Relaxed structures: Pnma Co2Si(100) on Fd-3m C(110)

2 cells of Co2Si(100) on 6 of C(110), with [001] along [001]; the film is strained by +3.1% and +1.9% in the plane and −1.5% along its normal. The learned potential PET-MAD placed the film on the substrate, for up to three pairs of terminations. DFT then relaxed up to 6 Å on each side of the interface, with the rest of the substrate held and the rest of the film rigid, and the same atoms of each slab alone.

The interface (132 C, 40 Co, 12 H and 20 Si atoms), relaxed in r2SCAN+rVV10:
204
Lattice="0 7.1176 0 -7.5494 0 0 0 0 40.32" pbc="T T F"
H -5.034 1.197 7.36
H -2.518 1.197 7.36
H -0.001 1.197 7.36
H -6.292 3.25 7.36
H -3.775 3.25 7.36
H -1.259 3.25 7.36
H -5.034 4.755 7.36
H -2.518 4.755 7.36
H -0.001 4.755 7.36
H -6.292 6.809 7.36
H -3.775 6.809 7.36
H -1.259 6.809 7.36
C -5.033 1.797 8.271
C -2.517 1.797 8.271
C 0 1.797 8.271
C -6.291 2.65 8.271
C -3.775 2.65 8.271
C -1.258 2.65 8.271
C -5.033 5.356 8.271
C -2.517 5.356 8.271
C 0 5.356 8.271
C -6.291 6.209 8.271
C -3.775 6.209 8.271
C -1.258 6.209 8.271
C -6.292 0.003 9.499
C -3.775 0.003 9.499
C -1.259 0.003 9.499
C -5.033 0.886 9.5
C -2.517 0.886 9.5
C 0 0.886 9.5
C -6.292 3.561 9.499
C -3.775 3.561 9.499
C -1.259 3.561 9.499
C -5.033 4.444 9.5
C -2.517 4.444 9.5
C 0 4.444 9.5
C -5.033 1.778 10.756
C -2.516 1.778 10.756
C 0 1.778 10.756
C -6.292 2.669 10.755
C -3.775 2.669 10.755
C -1.259 2.669 10.755
C -5.033 5.337 10.756
C -2.516 5.337 10.756
C 0 5.337 10.756
C -6.292 6.228 10.755
C -3.775 6.228 10.755
C -1.259 6.228 10.755
C -6.291 0 12.01
C -3.775 0 12.01
C -1.258 0 12.01
C -5.033 0.89 12.01
C -2.517 0.89 12.01
C 0 0.89 12.01
C -6.291 3.559 12.01
C -3.775 3.559 12.01
C -1.258 3.559 12.01
C -5.033 4.449 12.01
C -2.517 4.449 12.01
C 0 4.449 12.01
C -5.033 1.779 13.268
C -2.517 1.779 13.268
C 0 1.779 13.268
C -6.291 2.669 13.268
C -3.775 2.669 13.268
C -1.258 2.669 13.268
C -5.033 5.338 13.268
C -2.517 5.338 13.268
C 0 5.338 13.268
C -6.291 6.228 13.268
C -3.775 6.228 13.268
C -1.258 6.228 13.268
C -6.291 0 14.526
C -3.775 0 14.526
C -1.258 0 14.526
C -5.033 0.89 14.526
C -2.517 0.89 14.526
C 0 0.89 14.526
C -6.291 3.559 14.526
C -3.775 3.559 14.526
C -1.258 3.559 14.526
C -5.033 4.449 14.526
C -2.517 4.449 14.526
C 0 4.449 14.526
C -5.033 1.779 15.785
C -2.517 1.779 15.785
C 0 1.779 15.785
C -6.291 2.669 15.785
C -3.775 2.669 15.785
C -1.258 2.669 15.785
C -5.033 5.338 15.785
C -2.517 5.338 15.785
C 0 5.338 15.785
C -6.291 6.228 15.785
C -3.775 6.228 15.785
C -1.258 6.228 15.785
C -6.291 0 17.043
C -3.775 0 17.043
C -1.258 0 17.043
C -5.033 0.89 17.043
C -2.517 0.89 17.043
C 0 0.89 17.043
C -6.291 3.559 17.043
C -3.775 3.559 17.043
C -1.258 3.559 17.043
C -5.033 4.449 17.043
C -2.517 4.449 17.043
C 0 4.449 17.043
C -5.03 1.784 18.303
C -2.522 1.789 18.292
C 0 1.788 18.299
C -6.29 2.674 18.3
C -3.778 2.674 18.301
C -1.258 2.668 18.296
C -5.025 5.34 18.307
C -2.517 5.331 18.312
C -0.004 5.337 18.304
C -6.29 6.219 18.287
C -3.772 6.224 18.311
C -1.261 6.224 18.298
C -1.262 0.048 19.55
C -7.545 0.876 19.544
C -2.523 0.899 19.535
C -6.299 7.105 19.522
C -3.77 0.016 19.566
C -5.046 0.851 19.553
C -1.252 3.538 19.583
C -6.289 3.602 19.576
C -3.785 3.558 19.592
C -2.506 4.393 19.602
C -0.005 4.441 19.589
C -5.027 4.456 19.601
C -6.29 2.652 20.722
C -2.47 5.389 20.726
C -1.271 6.201 20.7
C -7.506 1.797 20.777
C -5.095 1.796 20.76
C -2.545 1.767 20.818
C -3.809 2.593 20.768
C -1.265 2.574 20.767
C -5.018 5.415 20.816
C -0.014 5.421 20.764
C -6.292 6.24 20.778
C -3.721 6.197 20.817
Co -2.712 0.312 22.136
Co -6.373 0.526 22.106
Co -4.877 3.021 22.344
Co -0.404 2.965 22.401
Co -1.001 5.499 22.506
Co -4.645 5.652 22.777
Si -4.559 0.848 23.346
Si -0.784 0.763 23.263
Si -2.788 4.401 23.365
Si -6.504 4.469 23.522
Co -2.651 2.158 23.743
Co -6.441 2.135 24.05
Co -6.545 6.677 24.315
Co -2.703 6.619 24.373
Co -0.871 3.697 24.645
Co -4.552 3.651 24.679
Si -4.599 5.927 25.449
Co -4.541 1.177 25.51
Co -0.796 1.151 25.456
Si -0.825 5.913 25.486
Si -2.674 2.383 25.98
Co -6.471 4.681 26.015
Co -2.712 4.722 26.089
Si -6.459 2.323 26.182
Co -6.462 0.003 26.723
Co -2.679 0.047 26.755
Co -4.554 3.199 27.089
Co -0.825 3.187 27.072
Co -4.579 5.628 27.743
Co -0.804 5.628 27.743
Si -4.579 0.854 27.847
Si -0.804 0.854 27.847
Si -6.466 4.414 28.339
Si -2.691 4.414 28.339
Co -6.467 2.061 28.468
Co -2.692 2.061 28.468
Co -6.466 6.745 29.104
Co -2.692 6.745 29.104
Co -4.579 3.603 29.449
Co -0.804 3.603 29.449
Co -4.581 1.174 30.117
Co -0.806 1.174 30.117
Si -4.578 5.943 30.138
Si -0.803 5.943 30.138
Si -6.466 2.346 30.729
Si -2.692 2.346 30.729
Co -6.466 4.731 30.708
Co -2.691 4.731 30.708
Co -6.468 7.112 31.524
Co -2.693 7.112 31.524
Co -4.58 3.259 31.852
Co -0.806 3.259 31.852
Co -4.577 5.61 32.322
Co -0.803 5.61 32.322
Si -4.581 0.893 32.482
Si -0.806 0.893 32.482
Si -6.466 4.367 32.902
Si -2.691 4.367 32.902
Co -6.468 2.099 32.982
Co -2.693 2.099 32.982

The strained slab of Pnma Co2Si(100) alone (40 Co and 20 Si atoms), relaxed in r2SCAN+rVV10:
60
Lattice="0 7.1176 0 -7.5494 0 0 0 0 24" pbc="T T F"
Co -6.452 6.877 6.652
Co -2.678 6.877 6.652
Co -4.567 3.184 6.869
Co -0.79 3.183 6.869
Si -4.566 0.901 7.361
Si -0.791 0.899 7.361
Si -6.453 4.346 7.614
Si -2.679 4.346 7.609
Co -4.566 5.644 7.667
Co -0.791 5.643 7.667
Co -6.453 2.006 8.113
Co -2.678 2.007 8.112
Co -6.453 6.667 8.85
Co -2.678 6.667 8.85
Co -4.565 3.563 9.111
Co -0.792 3.563 9.111
Co -4.566 1.089 9.74
Co -0.792 1.089 9.74
Si -4.566 5.857 9.929
Si -0.791 5.857 9.929
Si -6.453 2.293 10.347
Si -2.679 2.294 10.346
Co -6.453 4.626 10.471
Co -2.678 4.627 10.473
Co -6.453 0.009 11.142
Co -2.679 0.009 11.142
Co -4.566 3.064 11.472
Co -0.791 3.064 11.472
Co -4.566 5.552 12.135
Co -0.791 5.552 12.135
Si -4.566 0.778 12.239
Si -0.791 0.778 12.239
Si -6.453 4.338 12.731
Si -2.678 4.338 12.731
Co -6.454 1.985 12.86
Co -2.679 1.985 12.86
Co -6.453 6.669 13.496
Co -2.679 6.669 13.496
Co -4.566 3.527 13.841
Co -0.791 3.527 13.841
Co -4.568 1.098 14.508
Co -0.793 1.098 14.508
Si -4.565 5.868 14.53
Si -0.79 5.868 14.53
Si -6.454 2.27 15.12
Si -2.679 2.27 15.12
Co -6.453 4.655 15.099
Co -2.679 4.655 15.099
Co -6.455 7.036 15.916
Co -2.68 7.036 15.916
Co -4.568 3.183 16.243
Co -0.793 3.183 16.243
Co -4.565 5.534 16.713
Co -0.79 5.534 16.713
Si -4.568 0.818 16.873
Si -0.793 0.818 16.873
Si -6.453 4.291 17.294
Si -2.678 4.291 17.294
Co -6.455 2.023 17.373
Co -2.68 2.023 17.373

The strained slab of Pnma Co2Si(100) alone (40 Co and 20 Si atoms), relaxed in r2SCAN+rVV10:
60
Lattice="0 7.1176 0 -7.5494 0 0 0 0 24" pbc="T T F"
Co -6.226 3.648 6.54
Co -2.451 3.648 6.54
Si -6.226 1.355 7.072
Si -2.451 1.355 7.072
Co -6.226 6.122 7.117
Co -2.451 6.122 7.117
Si -4.338 4.961 7.444
Si -0.564 4.961 7.444
Co -4.338 2.651 7.747
Co -0.564 2.651 7.747
Co -4.338 0.276 8.195
Co -0.564 0.276 8.195
Co -6.225 4.158 8.706
Co -2.451 4.158 8.706
Co -6.226 1.739 9.34
Co -2.451 1.739 9.34
Si -6.226 6.512 9.375
Si -2.451 6.512 9.375
Si -4.339 2.92 9.961
Si -0.564 2.92 9.961
Co -4.338 5.266 9.965
Co -0.564 5.267 9.965
Co -4.339 0.595 10.6
Co -0.564 0.595 10.6
Co -6.226 3.709 11.041
Co -2.451 3.709 11.041
Co -6.226 6.166 11.628
Co -2.451 6.166 11.628
Si -6.226 1.393 11.746
Si -2.451 1.393 11.746
Si -4.339 4.951 12.26
Si -0.564 4.951 12.26
Co -4.338 2.608 12.365
Co -0.564 2.608 12.365
Co -4.339 0.16 12.972
Co -0.564 0.16 12.972
Co -6.227 4.144 13.374
Co -2.453 4.144 13.374
Co -6.226 1.709 14.027
Co -2.451 1.709 14.027
Si -6.225 6.478 14.029
Si -2.451 6.478 14.029
Si -4.337 2.962 14.598
Si -0.562 2.962 14.598
Co -4.339 5.303 14.65
Co -0.564 5.303 14.65
Co -4.338 0.626 15.3
Co -0.563 0.626 15.3
Co -6.224 3.816 15.807
Co -2.449 3.816 15.807
Co -6.224 6.199 16.25
Co -2.449 6.199 16.25
Si -6.223 1.379 16.633
Si -2.448 1.379 16.633
Co -4.336 2.613 16.858
Co -0.562 2.613 16.858
Si -4.338 4.953 16.91
Si -0.563 4.953 16.91
Co -4.334 0.138 17.463
Co -0.56 0.138 17.463

The interface (132 C, 40 Co, 12 H and 20 Si atoms), relaxed in r2SCAN+rVV10:
204
Lattice="0 7.1176 0 -7.5494 0 0 0 0 40.32" pbc="T T F"
H -5.034 1.197 7.29
H -2.518 1.197 7.29
H -0.001 1.197 7.29
H -6.292 3.25 7.29
H -3.775 3.25 7.29
H -1.259 3.25 7.29
H -5.034 4.755 7.29
H -2.518 4.755 7.29
H -0.001 4.755 7.29
H -6.292 6.809 7.29
H -3.775 6.809 7.29
H -1.259 6.809 7.29
C -5.033 1.797 8.201
C -2.517 1.797 8.201
C 0 1.797 8.201
C -6.291 2.65 8.202
C -3.775 2.65 8.202
C -1.258 2.65 8.202
C -5.033 5.356 8.201
C -2.517 5.356 8.201
C 0 5.356 8.201
C -6.291 6.209 8.202
C -3.775 6.209 8.202
C -1.258 6.209 8.202
C -6.292 0.003 9.43
C -3.775 0.003 9.43
C -1.259 0.003 9.43
C -5.033 0.886 9.43
C -2.517 0.886 9.43
C 0 0.886 9.43
C -6.292 3.561 9.43
C -3.775 3.561 9.43
C -1.259 3.561 9.43
C -5.033 4.444 9.43
C -2.517 4.444 9.43
C 0 4.444 9.43
C -5.033 1.778 10.686
C -2.516 1.778 10.686
C 0 1.778 10.686
C -6.292 2.669 10.686
C -3.775 2.669 10.686
C -1.259 2.669 10.686
C -5.033 5.337 10.686
C -2.516 5.337 10.686
C 0 5.337 10.686
C -6.292 6.228 10.686
C -3.775 6.228 10.686
C -1.259 6.228 10.686
C -6.291 0 11.94
C -3.775 0 11.94
C -1.258 0 11.94
C -5.033 0.89 11.94
C -2.517 0.89 11.94
C 0 0.89 11.94
C -6.291 3.559 11.94
C -3.775 3.559 11.94
C -1.258 3.559 11.94
C -5.033 4.449 11.94
C -2.517 4.449 11.94
C 0 4.449 11.94
C -5.033 1.779 13.199
C -2.517 1.779 13.199
C 0 1.779 13.199
C -6.291 2.669 13.199
C -3.775 2.669 13.199
C -1.258 2.669 13.199
C -5.033 5.338 13.199
C -2.517 5.338 13.199
C 0 5.338 13.199
C -6.291 6.228 13.199
C -3.775 6.228 13.199
C -1.258 6.228 13.199
C -6.291 0 14.457
C -3.775 0 14.457
C -1.258 0 14.457
C -5.033 0.89 14.457
C -2.517 0.89 14.457
C 0 0.89 14.457
C -6.291 3.559 14.457
C -3.775 3.559 14.457
C -1.258 3.559 14.457
C -5.033 4.449 14.457
C -2.517 4.449 14.457
C 0 4.449 14.457
C -5.033 1.779 15.715
C -2.517 1.779 15.715
C 0 1.779 15.715
C -6.291 2.669 15.715
C -3.775 2.669 15.715
C -1.258 2.669 15.715
C -5.033 5.338 15.715
C -2.517 5.338 15.715
C 0 5.338 15.715
C -6.291 6.228 15.715
C -3.775 6.228 15.715
C -1.258 6.228 15.715
C -6.291 0 16.973
C -3.775 0 16.973
C -1.258 0 16.973
C -5.033 0.89 16.973
C -2.517 0.89 16.973
C 0 0.89 16.973
C -6.291 3.559 16.973
C -3.775 3.559 16.973
C -1.258 3.559 16.973
C -5.033 4.449 16.973
C -2.517 4.449 16.973
C 0 4.449 16.973
C -7.547 1.782 18.222
C -5.031 1.78 18.229
C -2.517 1.788 18.242
C -6.295 2.665 18.228
C -3.768 2.662 18.241
C -1.256 2.673 18.234
C -5.028 5.324 18.226
C -2.519 5.335 18.239
C 0.001 5.343 18.235
C -6.284 6.221 18.227
C -3.774 6.227 18.234
C -1.264 6.226 18.215
C -6.283 0.017 19.487
C -3.785 0.036 19.509
C -1.265 0.034 19.454
C -7.545 0.852 19.473
C -5.036 0.895 19.475
C -2.517 0.89 19.505
C -3.758 3.539 19.537
C -6.302 3.561 19.509
C -1.248 3.594 19.517
C -5.03 4.374 19.491
C -2.519 4.43 19.525
C -0.001 4.446 19.51
C -5.045 5.371 20.534
C -7.543 1.822 20.593
C -1.277 6.222 20.579
C -5.041 1.793 20.711
C -6.319 2.603 20.678
C -1.187 2.632 20.657
C -2.528 5.411 20.683
C -0.02 5.416 20.698
C -6.257 6.17 20.653
C -3.839 6.17 20.659
C -2.448 1.824 20.769
C -3.748 2.595 20.757
Co -1.365 5.676 22.318
Co -5.096 5.942 22.278
Si -1.508 0.768 22.358
Si -5.182 1.006 22.401
Co -7.381 2.401 22.409
Co -3.232 2.309 22.698
Si -3.273 4.611 22.832
Si -6.994 4.664 22.773
Co -7.041 7.06 23.489
Co -3.265 6.977 23.567
Co -5.187 3.822 23.818
Co -1.365 3.841 23.887
Co -1.391 1.433 24.489
Co -5.117 1.381 24.578
Si -1.367 6.184 24.647
Si -5.18 6.146 24.654
Si -7.035 2.603 24.945
Si -3.258 2.648 25.04
Co -7.036 4.952 25.223
Co -3.281 4.963 25.234
Co -7.043 0.326 25.862
Co -3.239 0.321 25.89
Co -5.158 3.376 26.211
Co -1.361 3.377 26.228
Co -5.152 5.868 26.886
Co -1.367 5.867 26.876
Si -5.149 1.096 26.997
Si -1.368 1.103 26.986
Si -7.035 4.648 27.477
Si -3.26 4.648 27.477
Co -7.035 2.305 27.582
Co -3.26 2.305 27.582
Co -7.034 6.949 28.231
Co -3.26 6.949 28.231
Co -5.149 3.882 28.564
Co -1.375 3.882 28.564
Co -5.147 1.381 29.224
Co -1.373 1.381 29.224
Si -5.146 6.158 29.344
Si -1.372 6.158 29.344
Si -7.034 2.623 29.775
Si -3.259 2.623 29.775
Co -7.034 4.97 29.987
Co -3.259 4.97 29.987
Co -7.034 0.346 30.591
Co -3.259 0.346 30.591
Co -5.145 3.406 30.858
Co -1.371 3.406 30.858
Co -5.145 5.881 31.602
Co -1.371 5.881 31.602
Si -5.145 1.102 32.054
Si -1.37 1.102 32.054
Co -7.033 2.401 32.072
Co -3.258 2.401 32.072
Si -7.033 4.775 32.334
Si -3.258 4.775 32.334
Co -7.031 7.07 32.808
Co -3.256 7.07 32.808
Co -5.144 3.602 33.039
Co -1.37 3.602 33.039

The strained slab of Pnma Co2Si(100) alone (40 Co and 20 Si atoms), relaxed in r2SCAN+rVV10:
60
Lattice="0 7.1176 0 -7.5494 0 0 0 0 24" pbc="T T F"
Co -5.151 5.881 6.643
Co -1.377 5.88 6.643
Si -5.152 1.017 6.728
Si -1.377 1.016 6.728
Si -7.039 4.689 7.117
Si -3.264 4.689 7.117
Co -7.039 2.281 7.312
Co -3.264 2.281 7.312
Co -7.039 7.06 7.801
Co -3.264 7.06 7.801
Co -5.151 3.781 8.11
Co -1.377 3.781 8.11
Co -5.151 1.401 8.93
Co -1.377 1.401 8.93
Si -5.151 6.131 8.887
Si -1.377 6.131 8.887
Si -7.039 2.622 9.481
Si -3.264 2.622 9.481
Co -7.039 4.963 9.51
Co -3.264 4.963 9.51
Co -7.039 0.293 10.18
Co -3.264 0.293 10.18
Co -5.151 3.43 10.526
Co -1.377 3.43 10.526
Co -5.151 5.88 11.159
Co -1.377 5.88 11.159
Si -5.151 1.102 11.312
Si -1.377 1.102 11.312
Si -7.039 4.662 11.786
Si -3.264 4.662 11.786
Co -7.039 2.318 11.891
Co -3.264 2.318 11.891
Co -7.038 6.963 12.54
Co -3.264 6.963 12.54
Co -5.153 3.895 12.873
Co -1.379 3.895 12.873
Co -5.152 1.394 13.532
Co -1.377 1.394 13.532
Si -5.151 6.171 13.653
Si -1.376 6.171 13.653
Si -7.038 2.636 14.084
Si -3.263 2.636 14.084
Co -7.038 4.984 14.296
Co -3.264 4.984 14.296
Co -7.038 0.359 14.9
Co -3.263 0.359 14.9
Co -5.149 3.419 15.167
Co -1.375 3.419 15.167
Co -5.149 5.894 15.91
Co -1.375 5.894 15.91
Si -5.149 1.115 16.363
Si -1.374 1.115 16.363
Co -7.037 2.414 16.381
Co -3.262 2.414 16.381
Si -7.037 4.789 16.643
Si -3.262 4.789 16.643
Co -7.035 7.083 17.117
Co -3.26 7.083 17.117
Co -5.149 3.616 17.348
Co -1.374 3.616 17.348
